Relaxed structures: P21/m HfS3(001) on P-3m1 HfSe2(0001)

4 cells of HfS3(001) on 6 of HfSe2(0001), with [010] along [11-20]; the film is strained by +4.6% and −4.3% in the plane and −0.8% along its normal. The learned potential PET-MAD placed the film on the substrate, for up to three pairs of terminations. DFT then relaxed up to 6 Å on each side of the interface, with the rest of the substrate held and the rest of the film rigid, and the same atoms of each slab alone.

The interface (48 Hf, 72 S and 48 Se atoms), relaxed in r2SCAN+rVV10:
168
Lattice="3.7548 0 0 0 19.5104 0 0 0 64" pbc="T T F"
Se 1.875 1.083 7.699
Se 3.752 4.334 7.699
Se 1.875 7.586 7.699
Se 3.752 10.838 7.699
Se 1.875 14.09 7.699
Se 3.752 17.341 7.699
Hf 1.873 3.245 9.253
Hf 3.751 6.497 9.253
Hf 1.873 9.749 9.253
Hf 3.751 13.001 9.253
Hf 1.873 16.252 9.253
Hf 3.751 19.504 9.253
Se 3.753 2.17 10.804
Se 1.876 5.422 10.804
Se 3.753 8.673 10.804
Se 1.876 11.925 10.804
Se 3.753 15.177 10.804
Se 1.876 18.429 10.804
Se 1.877 1.084 13.91
Se 0 4.336 13.91
Se 1.877 7.587 13.91
Se 0 10.839 13.91
Se 1.877 14.091 13.91
Se 0 17.343 13.91
Hf 0 0 15.465
Hf 1.877 3.252 15.465
Hf 0 6.503 15.465
Hf 1.877 9.755 15.465
Hf 0 13.007 15.465
Hf 1.877 16.259 15.465
Se 0 2.168 17.02
Se 1.877 5.42 17.02
Se 0 8.671 17.02
Se 1.877 11.923 17.02
Se 0 15.175 17.02
Se 1.877 18.426 17.02
Se 1.877 1.084 20.1
Se 0 4.336 20.1
Se 1.877 7.587 20.1
Se 0 10.839 20.1
Se 1.877 14.091 20.1
Se 0 17.343 20.1
Hf 0 0 21.655
Hf 1.877 3.252 21.655
Hf 0 6.503 21.655
Hf 1.877 9.755 21.655
Hf 0 13.007 21.655
Hf 1.877 16.259 21.655
Se 0 2.168 23.21
Se 1.877 5.42 23.21
Se 0 8.671 23.21
Se 1.877 11.923 23.21
Se 0 15.175 23.21
Se 1.877 18.426 23.21
Se 1.875 1.085 26.308
Se 3.752 4.328 26.313
Se 1.874 7.589 26.306
Se 3.75 10.834 26.31
Se 1.873 14.091 26.308
Se 3.75 17.336 26.313
Hf 3.752 0 27.865
Hf 1.874 3.247 27.875
Hf 3.754 6.502 27.86
Hf 1.871 9.755 27.872
Hf 3.75 13.002 27.863
Hf 1.873 16.254 27.871
Se 3.749 2.165 29.439
Se 1.879 5.424 29.414
Se 3.747 8.671 29.433
Se 1.876 11.925 29.419
Se 3.746 15.17 29.435
Se 1.878 18.429 29.415
S 1.556 0.839 32.78
S 1.548 3.665 32.78
S 1.521 5.737 32.846
S 1.579 8.532 32.78
S 1.537 10.605 32.806
S 1.551 13.415 32.787
S 1.573 15.488 32.791
S 1.522 18.278 32.843
Hf 3.415 4.684 34.317
Hf 3.432 9.563 34.304
Hf 3.436 14.447 34.301
Hf 3.418 19.327 34.316
S 3.424 2.25 35.3
S 3.425 7.126 35.303
S 3.427 12.005 35.297
S 3.425 16.884 35.303
S 1.542 4.687 36.147
S 1.552 9.566 36.137
S 1.554 14.444 36.135
S 1.544 19.325 36.147
Hf 1.547 2.251 37.136
Hf 1.547 7.128 37.136
Hf 1.547 12.006 37.136
Hf 1.547 16.884 37.136
S 3.43 1.224 38.648
S 3.421 3.293 38.625
S 3.43 6.102 38.648
S 3.421 8.171 38.625
S 3.43 10.98 38.648
S 3.421 13.048 38.625
S 3.43 15.857 38.648
S 3.421 17.926 38.625
S 1.544 1.972 41.68
S 1.552 4.783 41.678
S 1.544 6.85 41.68
S 1.552 9.661 41.678
S 1.544 11.727 41.68
S 1.552 14.538 41.678
S 1.544 16.605 41.68
S 1.552 19.416 41.678
Hf 3.425 0.94 43.181
Hf 3.425 5.818 43.181
Hf 3.425 10.695 43.181
Hf 3.425 15.573 43.181
S 3.424 3.378 44.163
S 3.424 8.256 44.163
S 3.424 13.133 44.163
S 3.424 18.011 44.163
S 1.547 0.941 45.001
S 1.547 5.818 45.001
S 1.547 10.696 45.001
S 1.547 15.574 45.001
Hf 1.547 3.379 45.984
Hf 1.547 8.257 45.984
Hf 1.547 13.134 45.984
Hf 1.547 18.012 45.984
S 3.43 2.353 47.496
S 3.421 4.421 47.474
S 3.43 7.23 47.496
S 3.421 9.299 47.474
S 3.43 12.108 47.496
S 3.421 14.176 47.474
S 3.43 16.985 47.496
S 3.421 19.054 47.474
S 1.552 1.034 50.527
S 1.544 3.1 50.529
S 1.552 5.911 50.527
S 1.544 7.978 50.529
S 1.552 10.789 50.527
S 1.544 12.856 50.529
S 1.552 15.666 50.527
S 1.544 17.733 50.529
Hf 3.425 2.068 52.029
Hf 3.425 6.946 52.029
Hf 3.425 11.823 52.029
Hf 3.425 16.701 52.029
S 3.424 4.506 53.008
S 3.424 9.384 53.008
S 3.424 14.261 53.008
S 3.424 19.139 53.008
S 1.546 2.069 53.839
S 1.546 6.947 53.839
S 1.546 11.825 53.839
S 1.546 16.702 53.839
Hf 1.547 4.509 54.82
Hf 1.547 9.386 54.82
Hf 1.547 14.264 54.82
Hf 1.547 19.142 54.82
S 3.423 0.671 56.308
S 3.427 3.482 56.333
S 3.423 5.548 56.308
S 3.427 8.359 56.333
S 3.423 10.426 56.308
S 3.427 13.237 56.333
S 3.423 15.303 56.308
S 3.427 18.114 56.333

The strained slab of P21/m HfS3(001) alone (24 Hf and 72 S atoms), relaxed in r2SCAN+rVV10:
96
Lattice="3.7548 0 0 0 19.5104 0 0 0 38.4" pbc="T T F"
S 1.55 0.853 7.431
S 1.55 3.656 7.416
S 1.548 5.73 7.431
S 1.551 8.534 7.415
S 1.55 10.608 7.431
S 1.549 13.411 7.416
S 1.551 15.485 7.431
S 1.548 18.29 7.415
Hf 3.427 4.687 8.931
Hf 3.428 9.565 8.931
Hf 3.428 14.442 8.931
Hf 3.427 19.32 8.931
S 3.427 2.248 9.922
S 3.427 7.126 9.922
S 3.428 12.003 9.922
S 3.428 16.881 9.922
S 1.55 4.687 10.761
S 1.55 9.565 10.761
S 1.55 14.442 10.761
S 1.55 19.32 10.761
Hf 1.55 2.249 11.753
Hf 1.55 7.126 11.753
Hf 1.55 12.004 11.753
Hf 1.55 16.882 11.753
S 3.424 3.291 13.242
S 3.424 8.169 13.242
S 3.424 13.046 13.242
S 3.424 17.924 13.242
S 3.432 1.222 13.265
S 3.432 6.1 13.265
S 3.432 10.978 13.265
S 3.432 15.855 13.265
S 1.546 1.97 16.297
S 1.555 4.781 16.296
S 1.546 6.848 16.297
S 1.555 9.659 16.296
S 1.546 11.726 16.297
S 1.555 14.536 16.296
S 1.546 16.603 16.297
S 1.555 19.414 16.296
Hf 3.428 0.938 17.798
Hf 3.428 5.816 17.798
Hf 3.428 10.693 17.798
Hf 3.428 15.571 17.798
S 3.427 3.376 18.78
S 3.427 8.254 18.78
S 3.427 13.131 18.78
S 3.427 18.009 18.78
S 1.55 0.939 19.618
S 1.55 5.816 19.618
S 1.55 10.694 19.618
S 1.55 15.572 19.618
Hf 1.55 3.377 20.601
Hf 1.55 8.255 20.601
Hf 1.55 13.132 20.601
Hf 1.55 18.01 20.601
S 3.432 2.35 22.113
S 3.424 4.419 22.091
S 3.432 7.228 22.113
S 3.424 9.297 22.091
S 3.432 12.106 22.113
S 3.424 14.174 22.091
S 3.432 16.983 22.113
S 3.424 19.052 22.091
S 1.555 1.032 25.144
S 1.546 3.098 25.146
S 1.555 5.909 25.144
S 1.546 7.976 25.146
S 1.555 10.787 25.144
S 1.546 12.854 25.146
S 1.555 15.664 25.144
S 1.546 17.731 25.146
Hf 3.428 2.066 26.646
Hf 3.428 6.944 26.646
Hf 3.428 11.822 26.646
Hf 3.428 16.699 26.646
S 3.427 4.504 27.625
S 3.427 9.382 27.625
S 3.427 14.259 27.625
S 3.427 19.137 27.625
S 1.549 2.067 28.456
S 1.549 6.945 28.456
S 1.549 11.823 28.456
S 1.549 16.7 28.456
Hf 1.549 4.507 29.438
Hf 1.549 9.384 29.438
Hf 1.549 14.262 29.438
Hf 1.549 19.14 29.438
S 3.425 0.669 30.925
S 3.43 3.48 30.95
S 3.425 5.546 30.925
S 3.43 8.357 30.95
S 3.425 10.424 30.925
S 3.43 13.235 30.95
S 3.425 15.301 30.925
S 3.43 18.112 30.95
